Relaxed structures: P42/mnm MgF2(101) on R3m InSe(0001)

4 cells of MgF2(101) on 7 of InSe(0001), with [1-2-1] along [41-50]; the film is strained by +0.5% and −3.2% in the plane and +1.1% along its normal. The learned potential PET-MAD placed the film on the substrate, for up to three pairs of terminations. DFT then relaxed up to 6 Å on each side of the interface, with the rest of the substrate held and the rest of the film rigid, and the same atoms of each slab alone.

The strained slab of P42/mnm MgF2(101) alone (128 F and 64 Mg atoms), relaxed in r2SCAN+rVV10:
192
Lattice="-2.011 10.4495 0 -8.044 -6.9663 0 0 0 33.6" pbc="T T F"
F -8.096 -4.85 7.101
F -5.688 -3.567 7.101
F -4.074 -1.367 7.101
F -8.705 -0.083 7.101
F -1.666 -0.083 7.101
F -7.091 2.117 7.101
F -4.683 3.4 7.101
F -3.069 5.6 7.101
Mg -6.383 -5.13 7.878
Mg -5.722 -1.831 7.878
Mg -2.361 -1.647 7.878
Mg -8.738 1.652 7.878
Mg -1.7 1.652 7.878
Mg -5.378 1.836 7.878
Mg -4.716 5.135 7.878
Mg -1.356 5.319 7.878
F -7.595 -2.155 8.547
F -5.965 0.028 8.547
F -3.573 1.329 8.547
F -8.982 3.511 8.547
F -1.943 3.511 8.547
F -6.589 4.813 8.547
F -4.96 6.994 8.547
F -2.568 8.295 8.547
F -6.936 -4.632 9.689
F -5.307 -2.449 9.689
F -2.914 -1.149 9.689
F -8.324 1.034 9.689
F -1.285 1.035 9.689
F -5.93 2.334 9.689
F -4.302 4.518 9.689
F -1.908 5.817 9.689
Mg -7.571 -6.346 10.397
Mg -3.549 -2.862 10.397
Mg -7.093 -2.833 10.397
Mg -6.565 0.621 10.397
Mg -3.071 0.65 10.397
Mg -6.088 4.133 10.397
Mg -2.543 4.104 10.397
Mg -2.066 7.616 10.397
F -7.213 -1.059 11.17
F -4.827 0.248 11.17
F -3.191 2.424 11.17
F -7.843 3.732 11.17
F -0.805 3.731 11.17
F -6.207 5.907 11.17
F -3.821 7.214 11.17
F -2.185 9.39 11.17
F -8.175 -5.7 12.195
F -6.54 -3.524 12.194
F -4.153 -2.217 12.195
F -2.518 -0.041 12.194
F -7.17 1.266 12.195
F -5.535 3.442 12.194
F -3.148 4.75 12.195
F -1.512 6.925 12.194
Mg -8.308 -3.911 12.967
Mg -4.789 -3.911 12.968
Mg -7.806 -0.428 12.968
Mg -4.286 -0.428 12.967
Mg -0.767 -0.428 12.968
Mg -7.303 3.055 12.967
Mg -3.784 3.055 12.968
Mg -3.28 6.539 12.967
F -8.388 -2.129 13.751
F -6.053 -0.766 13.751
F -4.366 1.354 13.751
F -9.07 2.717 13.751
F -2.031 2.717 13.751
F -7.382 4.837 13.751
F -5.048 6.2 13.751
F -3.36 8.32 13.751
F -7.761 -4.63 14.737
F -5.426 -3.267 14.737
F -3.739 -1.147 14.737
F -8.442 0.216 14.737
F -1.404 0.216 14.737
F -6.756 2.337 14.737
F -4.42 3.699 14.737
F -2.734 5.82 14.737
Mg -6.009 -4.968 15.521
Mg -9.026 -1.485 15.521
Mg -5.506 -1.484 15.52
Mg -1.987 -1.485 15.521
Mg -8.523 1.999 15.52
Mg -5.004 1.998 15.521
Mg -1.484 1.999 15.52
Mg -4.501 5.482 15.52
F -7.274 -1.823 16.304
F -5.586 0.298 16.304
F -3.252 1.66 16.304
F -8.603 3.781 16.304
F -1.564 3.781 16.304
F -6.268 5.143 16.304
F -4.581 7.264 16.304
F -2.246 8.626 16.304
F -6.646 -4.324 17.29
F -4.959 -2.203 17.29
F -2.624 -0.841 17.29
F -7.976 1.28 17.29
F -0.937 1.28 17.29
F -5.641 2.642 17.29
F -3.954 4.763 17.29
F -1.619 6.125 17.29
Mg -7.229 -6.025 18.073
Mg -6.726 -2.541 18.073
Mg -3.207 -2.542 18.073
Mg -6.224 0.942 18.073
Mg -2.704 0.942 18.073
Mg -5.721 4.425 18.073
Mg -2.202 4.425 18.073
Mg -1.699 7.908 18.073
F -8.494 -2.88 18.857
F -6.806 -0.759 18.857
F -4.472 0.603 18.857
F -9.823 2.724 18.857
F -2.784 2.724 18.857
F -7.488 4.086 18.857
F -5.801 6.207 18.857
F -3.466 7.57 18.857
F -7.866 -5.381 19.842
F -6.18 -3.26 19.842
F -3.844 -1.898 19.842
F -9.196 0.223 19.842
F -2.158 0.223 19.842
F -6.861 1.585 19.842
F -5.174 3.706 19.842
F -2.839 5.069 19.842
Mg -7.947 -3.598 20.626
Mg -4.428 -3.598 20.626
Mg -7.444 -0.115 20.626
Mg -3.925 -0.115 20.626
Mg -0.406 -0.115 20.626
Mg -6.941 3.369 20.626
Mg -3.422 3.368 20.626
Mg -2.919 6.852 20.626
F -8.027 -1.816 21.41
F -5.692 -0.453 21.41
F -4.005 1.667 21.41
F -8.709 3.03 21.41
F -1.67 3.03 21.41
F -7.021 5.15 21.41
F -4.686 6.513 21.41
F -2.999 8.633 21.41
F -7.397 -4.293 22.412
F -5.036 -2.957 22.414
F -3.375 -0.81 22.412
F -8.052 0.527 22.414
F -1.014 0.527 22.414
F -6.391 2.673 22.412
F -4.03 4.01 22.414
F -2.369 6.156 22.412
Mg -5.66 -4.642 23.191
Mg -8.676 -1.159 23.191
Mg -5.133 -1.187 23.19
Mg -1.638 -1.159 23.191
Mg -8.149 2.296 23.19
Mg -4.654 2.324 23.191
Mg -1.111 2.296 23.19
Mg -4.127 5.78 23.19
F -6.916 -1.552 23.907
F -5.271 0.61 23.907
F -2.894 1.931 23.907
F -8.287 4.094 23.907
F -1.249 4.094 23.907
F -5.911 5.414 23.907
F -4.266 7.577 23.907
F -1.889 8.898 23.907
F -6.268 -4.043 25.042
F -4.628 -1.872 25.041
F -2.246 -0.56 25.042
F -7.644 1.611 25.041
F -0.606 1.611 25.041
F -5.263 2.923 25.042
F -3.622 5.095 25.041
F -1.24 6.406 25.042
Mg -6.842 -5.854 25.71
Mg -2.82 -2.371 25.71
Mg -6.501 -2.183 25.712
Mg -5.836 1.113 25.71
Mg -9.518 1.3 25.712
Mg -2.479 1.3 25.712
Mg -1.814 4.596 25.71
Mg -5.496 4.783 25.712
F -8.145 -2.631 26.504
F -6.518 -0.45 26.504
F -4.123 0.852 26.504
F -9.535 3.033 26.504
F -2.496 3.034 26.504
F -7.14 4.335 26.504
F -5.513 6.517 26.504
F -3.118 7.818 26.504
